Relaxed point defects in Te5Sr6As2Mg2 (R-3m)

Each is one defect in a periodic cell, named by the atoms that it adds and removes. Nearby atoms may have rearranged, and its site needn't be the most stable one. Unless it was free, the lattice is the bulk crystal's, which may come from another functional.

Te in place of one As atom (As31Mg32Sr96Te81, charge +1), relaxed in r2SCAN+rVV10:
240
Lattice="-18.3802 0 0 -9.1901 -15.9177 0 -9.1901 5.3059 26.8802" pbc="T T T"
Te -11.488 -11.939 -0.001
Te -6.891 -11.939 -0.001
Te -16.083 -3.98 -0.001
Te -2.296 -3.98 -0.001
Te -13.785 0.001 -0.001
Te -4.595 0 -0.001
Te 0 0 -0.001
Sr -11.49 -6.635 1.946
Sr -6.888 -6.636 1.947
Sr -9.189 -2.65 1.946
Sr -25.271 -14.592 1.96
Sr -20.675 -14.589 1.957
Sr -16.084 -14.589 1.957
Sr -11.488 -14.592 1.96
Sr -22.97 -10.613 1.957
Sr -18.378 -10.613 1.962
Sr -13.788 -10.612 1.957
Sr -9.19 -10.612 1.957
Sr -20.674 -6.637 1.957
Sr -16.083 -6.636 1.957
Sr -18.379 -2.655 1.96
Sr -13.784 -2.654 1.957
Sr -4.594 -2.654 1.957
Te -27.569 -13.266 3.936
Te -22.97 -13.265 3.932
Te -18.378 -13.266 3.932
Te -13.785 -13.265 3.932
Te -25.268 -9.288 3.924
Te -20.673 -9.288 3.93
Te -16.081 -9.285 3.932
Te -11.489 -9.286 3.924
Te -22.971 -5.309 3.924
Te -18.377 -5.31 3.932
Te -13.783 -5.309 3.924
Te -9.189 -5.307 3.903
Te -20.676 -1.328 3.936
Te -16.079 -1.328 3.934
Te -11.483 -1.327 3.923
Te -6.892 -1.326 3.923
Sr -25.267 -11.937 5.882
Sr -20.672 -11.937 5.891
Sr -16.087 -11.936 5.891
Sr -11.492 -11.935 5.883
Sr -22.976 -7.96 5.883
Sr -18.379 -7.965 5.892
Sr -13.783 -7.957 5.883
Sr -9.19 -7.94 5.862
Sr -20.676 -3.987 5.883
Sr -16.081 -3.986 5.881
Sr -11.47 -3.989 5.863
Sr -6.909 -3.99 5.862
Sr -18.379 -0.001 5.894
Sr -13.778 0.001 5.882
Sr -9.19 -0.004 5.883
Sr -4.6 0.002 5.882
Te -27.569 -10.564 7.836
Te -23.016 -2.678 7.837
Te -13.745 -2.677 7.837
Te -22.977 -10.606 7.861
Te -18.38 -10.612 7.867
Te -13.783 -10.602 7.861
Te -25.278 -6.631 7.852
Te -20.686 -6.636 7.861
Te -16.074 -6.633 7.861
Te -11.482 -6.627 7.854
Te -18.379 -2.652 7.884
Te -9.191 -2.66 7.855
Te -20.677 1.326 7.885
Te -16.083 1.324 7.884
Te -11.482 1.319 7.861
Te -6.899 1.32 7.861
Sr -22.948 -13.25 9.805
Sr -18.38 -13.261 9.829
Sr -13.812 -13.248 9.804
Sr -27.569 -13.14 9.753
Sr -25.264 -9.261 9.826
Sr -20.674 -9.288 9.83
Sr -16.086 -9.287 9.829
Sr -11.494 -9.26 9.826
Sr -22.992 -5.324 9.826
Sr -18.38 -5.337 9.804
Sr -13.768 -5.324 9.827
Sr -9.189 -5.306 9.827
Sr -20.785 -1.389 9.753
Sr -15.975 -1.389 9.754
Sr -11.463 -1.332 9.827
Sr -6.917 -1.332 9.826
As -29.871 -11.92 11.711
As -25.266 -11.92 11.711
As -20.676 -11.939 11.711
As -16.082 -11.938 11.711
As -27.569 -7.957 11.712
As -22.976 -7.958 11.712
As -18.38 -7.959 11.711
As -13.783 -7.958 11.712
As -25.273 -3.98 11.712
As -20.69 -3.993 11.711
As -16.069 -3.993 11.711
As -11.485 -3.981 11.712
As -22.992 -0.004 11.711
Te -18.379 -0.001 11.686
As -13.767 -0.005 11.712
As -9.189 -0.001 11.712
Mg -27.569 -10.594 12.51
Mg -22.962 -10.603 12.498
Mg -18.38 -10.612 12.496
Mg -13.797 -10.602 12.498
Mg -25.273 -6.632 12.5
Mg -20.68 -6.648 12.498
Mg -16.081 -6.649 12.498
Mg -11.487 -6.632 12.5
Mg -18.38 -2.878 12.539
Mg -22.99 -2.661 12.509
Mg -13.77 -2.662 12.51
Mg -9.19 -2.653 12.5
Mg -11.473 1.332 12.498
Mg -6.907 1.333 12.498
Mg -20.872 1.44 12.54
Mg -15.888 1.438 12.539
Mg -29.862 -11.9 14.401
Mg -25.276 -11.901 14.4
Mg -20.674 -11.938 14.385
Mg -16.084 -11.937 14.385
Mg -22.979 -7.957 14.386
Mg -18.38 -7.962 14.384
Mg -13.78 -7.957 14.386
Mg -27.569 -7.948 14.388
Mg -25.282 -3.986 14.388
Mg -20.712 -3.995 14.401
Mg -16.047 -3.996 14.401
Mg -11.477 -3.986 14.388
Mg -23.005 -0.022 14.4
Mg -13.754 -0.024 14.401
Mg -9.189 -0.006 14.386
Mg -18.378 0 14.549
As -27.569 -10.599 15.175
As -22.974 -10.61 15.167
As -18.38 -10.612 15.166
As -13.785 -10.61 15.167
As -25.273 -6.632 15.168
As -20.679 -6.634 15.166
As -16.081 -6.635 15.167
As -11.486 -6.633 15.168
As -22.986 -2.66 15.175
As -18.38 -2.661 15.164
As -13.774 -2.661 15.175
As -9.19 -2.655 15.168
As -20.683 1.33 15.164
As -16.076 1.329 15.164
As -11.485 1.325 15.167
As -6.894 1.325 15.167
Sr -20.676 -9.286 17.05
Sr -16.084 -9.286 17.049
Sr -9.19 2.654 17.049
Sr -29.871 -9.272 17.056
Sr -25.268 -9.272 17.055
Sr -27.57 -5.307 17.051
Sr -22.985 -5.317 17.055
Sr -18.38 -5.322 17.055
Sr -13.775 -5.318 17.056
Sr -25.286 -1.33 17.055
Sr -20.706 -1.343 17.072
Sr -16.053 -1.345 17.073
Sr -11.473 -1.331 17.056
Sr -22.988 2.66 17.054
Sr -18.379 2.686 17.073
Sr -13.771 2.66 17.055
Te -29.873 -11.934 19.013
Te -25.265 -11.932 19.014
Te -20.674 -11.936 19.014
Te -16.084 -11.937 19.014
Te -27.569 -7.959 19.014
Te -22.972 -7.96 19.015
Te -18.38 -7.962 19.015
Te -13.788 -7.963 19.016
Te -25.273 -3.98 19.014
Te -20.679 -3.988 19.013
Te -16.081 -3.99 19.014
Te -11.487 -3.981 19.014
Te -22.982 0.003 19.013
Te -18.378 -0.001 18.985
Te -13.776 0.003 19.014
Te -9.189 0.004 19.016
Sr -32.169 -10.61 20.99
Sr -27.57 -10.608 20.988
Sr -22.97 -10.608 20.99
Sr -18.38 -10.612 20.989
Sr -29.869 -6.634 20.984
Sr -25.271 -6.633 20.984
Sr -20.677 -6.637 20.99
Sr -16.082 -6.638 20.99
Sr -27.57 -2.652 20.984
Sr -22.978 -2.654 20.988
Sr -18.38 -2.65 20.982
Sr -13.781 -2.655 20.988
Sr -25.276 1.329 20.99
Sr -20.675 1.325 20.982
Sr -16.085 1.326 20.982
Sr -11.483 1.33 20.99
Te -29.869 -9.284 22.944
Te -25.272 -9.284 22.944
Te -27.57 -5.306 22.939
Te -22.976 -5.306 22.944
Te -18.381 -5.303 22.943
Te -13.784 -5.307 22.944
Te -25.275 -1.326 22.944
Te -20.678 -1.326 22.941
Te -16.083 -1.326 22.941
Te -11.486 -1.326 22.944
Te -22.974 2.652 22.943
Te -18.381 2.653 22.941
Te -13.788 2.653 22.943
Te -20.677 -9.285 22.951
Te -16.084 -9.286 22.951
Te -9.19 2.655 22.95
Sr -32.164 -7.958 24.913
Sr -27.57 -7.956 24.908
Sr -22.976 -7.958 24.913
Sr -18.38 -7.956 24.914
Sr -29.865 -3.981 24.908
Sr -25.275 -3.981 24.908
Sr -20.679 -3.981 24.909
Sr -16.081 -3.982 24.909
Sr -27.57 -0.002 24.913
Sr -22.978 0 24.909
Sr -18.38 0 24.908
Sr -13.782 0 24.909
Sr -25.27 3.978 24.914
Sr -20.679 3.982 24.909
Sr -16.082 3.982 24.909
Sr -11.49 3.978 24.914
Te -27.571 -10.609 26.874
Te -29.865 -6.632 26.877
Te -25.274 -6.632 26.877
Te -27.569 -2.656 26.877
Te -22.978 -2.654 26.874
Te -18.379 -2.656 26.871
Te -13.782 -2.655 26.873
Te -20.679 1.327 26.871
Te -16.079 1.327 26.871

As in place of one Te atom (As33Mg32Sr96Te79, charge -1), relaxed in r2SCAN+rVV10:
240
Lattice="-18.3802 0 0 -9.1901 -15.9177 0 -9.1901 5.3059 26.8802" pbc="T T T"
Te -22.971 -15.915 0.001
Te -18.38 -15.914 0
Te -13.791 -15.915 0.002
Te -25.267 -11.937 0.002
Te -11.493 -11.936 0.001
Te -22.97 -7.962 -0.001
Te -13.788 -7.962 -0.001
Te -20.676 -3.986 0.002
Te -16.083 -3.985 0.001
Te -18.381 0.001 0.031
Sr -25.252 -14.581 1.992
Sr -20.675 -14.581 1.983
Sr -16.083 -14.582 1.982
Sr -11.507 -14.58 1.992
Sr -22.962 -10.617 1.982
Sr -18.379 -10.613 1.98
Sr -13.794 -10.617 1.983
Sr -9.189 -10.614 1.967
Sr -20.667 -6.642 1.982
Sr -16.09 -6.64 1.982
Sr -11.485 -6.635 1.963
Sr -6.89 -6.634 1.964
Sr -18.378 -2.677 1.992
Sr -13.784 -2.653 1.966
Sr -9.187 -2.654 1.963
Sr -4.592 -2.654 1.967
Te -27.568 -13.262 3.939
Te -18.377 -13.271 3.926
Te -25.271 -9.287 3.928
Te -20.677 -9.286 3.927
Te -16.075 -9.285 3.927
Te -11.48 -9.285 3.928
Te -22.975 -5.307 3.928
Te -13.776 -5.306 3.927
Te -9.188 -5.308 3.929
Te -20.679 -1.331 3.939
Te -16.075 -1.331 3.939
Te -11.483 -1.334 3.928
Te -6.89 -1.333 3.928
Te -22.935 -13.242 3.964
Te -13.822 -13.244 3.964
Te -18.38 -5.352 3.964
Sr -25.257 -11.939 5.902
Sr -11.502 -11.939 5.902
Sr -22.965 -7.966 5.903
Sr -13.791 -7.964 5.902
Sr -9.188 -7.962 5.9
Sr -20.67 -3.994 5.902
Sr -16.088 -3.993 5.901
Sr -11.488 -3.98 5.9
Sr -6.889 -3.98 5.9
Sr -18.379 -0.002 5.904
Sr -13.776 0.011 5.901
Sr -9.189 0.008 5.903
Sr -4.602 0.012 5.902
Sr -20.547 -11.866 6.025
Sr -16.209 -11.865 6.025
Sr -18.378 -8.108 6.024
Te -27.57 -10.613 7.864
Te -22.996 -10.615 7.871
As -18.38 -10.613 7.879
Te -13.763 -10.61 7.871
Te -25.276 -6.632 7.861
Te -20.687 -6.616 7.871
Te -16.072 -6.613 7.871
Te -11.483 -6.63 7.862
Te -22.975 -2.654 7.864
Te -18.38 -2.65 7.868
Te -13.784 -2.654 7.863
Te -9.19 -2.659 7.862
Te -20.675 1.325 7.867
Te -16.086 1.324 7.868
Te -11.499 1.305 7.87
Te -6.883 1.307 7.872
Sr -18.381 -13.125 9.705
Sr -20.555 -9.356 9.705
Sr -16.205 -9.355 9.704
Sr -27.57 -13.261 9.831
Sr -22.97 -13.263 9.828
Sr -13.789 -13.262 9.827
Sr -25.264 -9.282 9.831
Sr -11.494 -9.282 9.831
Sr -22.973 -5.314 9.831
Sr -18.379 -5.311 9.828
Sr -13.785 -5.314 9.832
Sr -9.189 -5.306 9.832
Sr -20.681 -1.328 9.83
Sr -16.078 -1.329 9.83
Sr -11.481 -1.323 9.832
Sr -6.898 -1.322 9.831
As -29.869 -11.937 11.705
As -25.27 -11.937 11.705
As -20.678 -11.939 11.71
As -16.081 -11.939 11.71
As -27.569 -7.957 11.705
As -22.967 -7.963 11.693
As -18.38 -7.958 11.71
As -13.791 -7.963 11.694
As -25.274 -3.981 11.705
As -20.677 -3.982 11.705
As -16.082 -3.982 11.705
As -11.485 -3.981 11.706
As -22.977 0.001 11.705
As -18.38 0 11.706
As -13.783 0.001 11.705
As -9.189 0.008 11.693
Mg -27.57 -10.611 12.484
Mg -22.957 -10.603 12.472
Mg -18.38 -10.612 12.485
Mg -13.803 -10.602 12.472
Mg -20.676 -6.653 12.472
Mg -16.083 -6.653 12.473
Mg -25.262 -6.639 12.482
Mg -11.498 -6.638 12.482
Mg -22.976 -2.654 12.484
Mg -18.38 -2.656 12.486
Mg -13.784 -2.654 12.485
Mg -9.19 -2.641 12.482
Mg -20.68 1.328 12.486
Mg -16.08 1.328 12.486
Mg -11.47 1.337 12.472
Mg -6.909 1.338 12.472
Mg -29.872 -11.935 14.368
Mg -25.268 -11.935 14.369
Mg -20.678 -11.939 14.368
Mg -16.082 -11.939 14.368
Mg -27.57 -7.955 14.369
Mg -22.974 -7.96 14.358
Mg -18.38 -7.959 14.368
Mg -13.786 -7.96 14.358
Mg -25.276 -3.982 14.368
Mg -20.679 -3.986 14.369
Mg -16.081 -3.986 14.369
Mg -11.484 -3.982 14.369
Mg -22.98 0.001 14.368
Mg -18.38 -0.001 14.372
Mg -13.779 0.001 14.369
Mg -9.19 0.001 14.358
As -27.57 -10.61 15.16
As -22.975 -10.611 15.158
As -18.38 -10.613 15.165
As -13.785 -10.611 15.158
As -25.272 -6.634 15.159
As -20.679 -6.634 15.158
As -16.081 -6.634 15.158
As -11.488 -6.634 15.159
As -22.977 -2.655 15.16
As -18.38 -2.655 15.161
As -13.783 -2.655 15.16
As -9.19 -2.652 15.159
As -20.679 1.326 15.161
As -16.082 1.326 15.161
As -11.487 1.325 15.158
As -6.894 1.325 15.158
Sr -29.872 -9.285 17.03
Sr -25.269 -9.285 17.03
Sr -20.681 -9.284 17.029
Sr -16.08 -9.285 17.029
Sr -27.571 -5.306 17.025
Sr -22.974 -5.311 17.03
Sr -18.381 -5.311 17.031
Sr -13.787 -5.31 17.03
Sr -25.276 -1.324 17.03
Sr -20.681 -1.329 17.032
Sr -16.079 -1.329 17.032
Sr -11.486 -1.324 17.03
Sr -9.19 2.649 17.029
Sr -22.979 2.654 17.031
Sr -18.38 2.656 17.032
Sr -13.782 2.655 17.031
Te -29.87 -11.938 19.007
Te -25.27 -11.937 19.008
Te -20.674 -11.937 19.008
Te -16.086 -11.937 19.008
Te -27.571 -7.959 19.004
Te -22.975 -7.959 19.008
Te -18.38 -7.962 19.009
Te -13.786 -7.959 19.007
Te -25.273 -3.979 19.004
Te -20.677 -3.982 19.008
Te -16.084 -3.983 19.008
Te -11.487 -3.98 19.004
Te -22.977 0.002 19.007
Te -18.381 0 19.005
Te -13.783 0.002 19.008
Te -9.191 0.001 19.007
Sr -32.168 -10.609 20.975
Sr -27.571 -10.611 20.973
Sr -22.973 -10.61 20.976
Sr -18.381 -10.612 20.98
Sr -29.87 -6.633 20.972
Sr -25.271 -6.634 20.972
Sr -20.678 -6.636 20.976
Sr -16.082 -6.635 20.975
Sr -27.57 -2.651 20.972
Sr -22.976 -2.653 20.972
Sr -18.381 -2.654 20.976
Sr -13.784 -2.654 20.972
Sr -25.276 1.327 20.975
Sr -20.681 1.328 20.977
Sr -16.082 1.328 20.976
Sr -11.486 1.327 20.975
Te -29.87 -9.285 22.944
Te -25.273 -9.285 22.944
Te -20.678 -9.285 22.95
Te -16.084 -9.283 22.948
Te -27.57 -5.306 22.939
Te -22.976 -5.306 22.945
Te -18.38 -5.31 22.948
Te -13.786 -5.306 22.944
Te -25.274 -1.326 22.944
Te -20.68 -1.327 22.944
Te -16.081 -1.328 22.943
Te -11.488 -1.326 22.944
Te -18.382 2.655 22.944
Te -13.782 2.656 22.949
Te -9.193 2.652 22.948
Te -22.984 2.658 22.951
Sr -32.165 -7.958 24.915
Sr -27.571 -7.958 24.912
Sr -22.976 -7.959 24.915
Sr -18.381 -7.968 24.929
Sr -29.866 -3.981 24.911
Sr -25.274 -3.98 24.912
Sr -20.681 -3.979 24.915
Sr -16.079 -3.979 24.915
Sr -27.57 -0.001 24.915
Sr -22.977 -0.003 24.915
Sr -18.379 -0.001 24.911
Sr -13.784 -0.004 24.915
Sr -25.283 3.985 24.929
Sr -20.676 3.982 24.915
Sr -16.085 3.981 24.915
Sr -11.481 3.984 24.929
Te -29.866 -6.632 26.874
Te -25.273 -6.633 26.874
Te -27.57 -2.656 26.873
Te -18.378 -2.656 26.875
Te -20.677 1.326 26.875
Te -16.079 1.326 26.875
